Relaxed structures from a DFT study of the reaction C2H2N3* + H* → triazole at a full inhibitor layer of 1,2,4-triazole (bound by triazole + OH* → C2H2N3* + H2O; 3.4 per nm²) on amorphous SiO2 with 4.1 OH per nm²

They can include metastable forms and reference structures, such as a clean host or a free molecule. Learned potentials proposed many of the starting structures, and made any amorphous part.

A slab (C8H14N12O55Si29), relaxed in r2SCAN+rVV10 with the first 34 atoms held:
118
Lattice="12.0481 0 0 -0.1842 12.0409 0 0 0 30" pbc="T T F"
H 6.495 8.504 6
H 1.397 2.37 6.221
H 5.891 4.253 6.189
H 11.44 11.547 6.235
O 0.269 11.591 6.618
O 0.771 2.226 6.933
O 8.161 3.645 7.092
H 10.633 4.226 7.212
Si 6.606 3.958 7.436
Si 6.571 8.685 7.449
Si 0.771 0.764 7.654
O 7.192 10.182 7.744
H 2.94 4.14 7.884
Si 9.444 3.98 8.027
O 5.941 2.668 8.148
O 7.549 7.546 8.092
O 5.076 8.57 8.086
O 2.237 0.405 8.21
O 6.488 5.182 8.481
O 9.145 0.083 8.704
O 11.695 0.874 8.784
O 9.067 5.368 8.81
O 3.884 10.753 8.875
O 9.703 2.679 8.951
Si 7.654 6.183 8.968
Si 7.948 10.878 9.001
Si 3.326 0.06 9.346
Si 10.2 1.178 9.301
Si 4.285 9.267 9.312
O 8.806 9.659 9.647
O 2.968 8.441 9.835
O 6.863 11.426 10.101
O 5.329 9.28 10.562
O 2.308 11.819 10.685
Si 3.032 4.302 9.328
O 3.084 5.898 9.444
O 4.477 1.156 9.659
Si 5.363 2.508 9.659
O 4.389 3.736 9.994
O 1.82 3.618 10.16
O 7.273 6.351 10.537
Si 2.889 7.016 10.561
O 6.543 2.619 10.776
O 10.33 1.078 10.904
O 1.44 6.762 11.233
Si 9.208 9.431 11.196
O 11.739 3.263 11.516
O 10.702 9.9 11.509
O 4.146 7.049 11.594
O 8.978 7.897 11.585
O 9.062 3.187 11.697
Si 1.304 3.308 11.667
Si 7.128 11.473 11.724
Si 10.461 2.367 11.886
Si 7.647 7.048 11.936
Si 4.981 8.413 11.936
Si 7.628 2.469 11.96
Si 1.959 0.269 12.128
O 7.914 0.879 12.093
O 8.208 10.344 12.08
O 1.934 1.904 12.208
O 0.274 11.779 12.284
O 6.441 7.993 12.476
O 1.67 4.568 12.652
Si 1.175 6.122 12.699
Si 11.398 10.577 12.801
O 5.953 11.24 12.832
O 4.026 9.265 12.92
O 7.972 6.018 13.159
O 11.67 6.19 13.17
O 2.672 11.557 13.243
O 10.687 1.865 13.398
O 0.212 9.369 13.449
O 7.201 2.93 13.457
O 1.927 7.173 13.691
O 10.275 11.277 13.764
Si 3.32 10.268 13.981
O 9.664 7.746 14.184
H 8.316 9.45 14.282
Si 10.222 0.706 14.411
Si 1.138 8.424 14.395
Si 10.977 6.812 14.508
Si 5.827 11.487 14.451
Si 8.67 6.465 14.55
O 6.089 1.014 14.779
Si 7.357 2.004 14.785
O 8.727 1.12 14.88
O 2.29 9.423 14.926
O 4.445 10.863 14.963
O 9.981 5.623 15.13
C 8.084 9.871 15.241
O 0.054 7.635 15.352
N 7.069 10.738 15.414
N 6.233 7.17 15.456
N 0.504 0.44 15.603
N 11.226 0.726 15.833
N 7.496 6.709 15.787
N 7.35 3.002 16.2
N 8.735 9.668 16.367
C 5.76 7.552 16.62
N 6.153 3.494 16.667
H 4.767 7.966 16.715
N 7.048 11.128 16.738
C 0.997 0.351 16.822
H 9.361 3.073 16.947
H 2.043 0.144 16.996
C 8.322 3.323 17.096
C 7.672 6.881 17.13
C 11.027 0.761 17.175
C 8.055 10.453 17.248
H 10.057 0.931 17.616
H 8.582 6.604 17.636
N 6.601 7.39 17.681
N 0.098 0.541 17.824
C 6.499 4.064 17.801
N 7.826 3.988 18.109
H 8.306 10.518 18.296
H 5.778 4.561 18.429
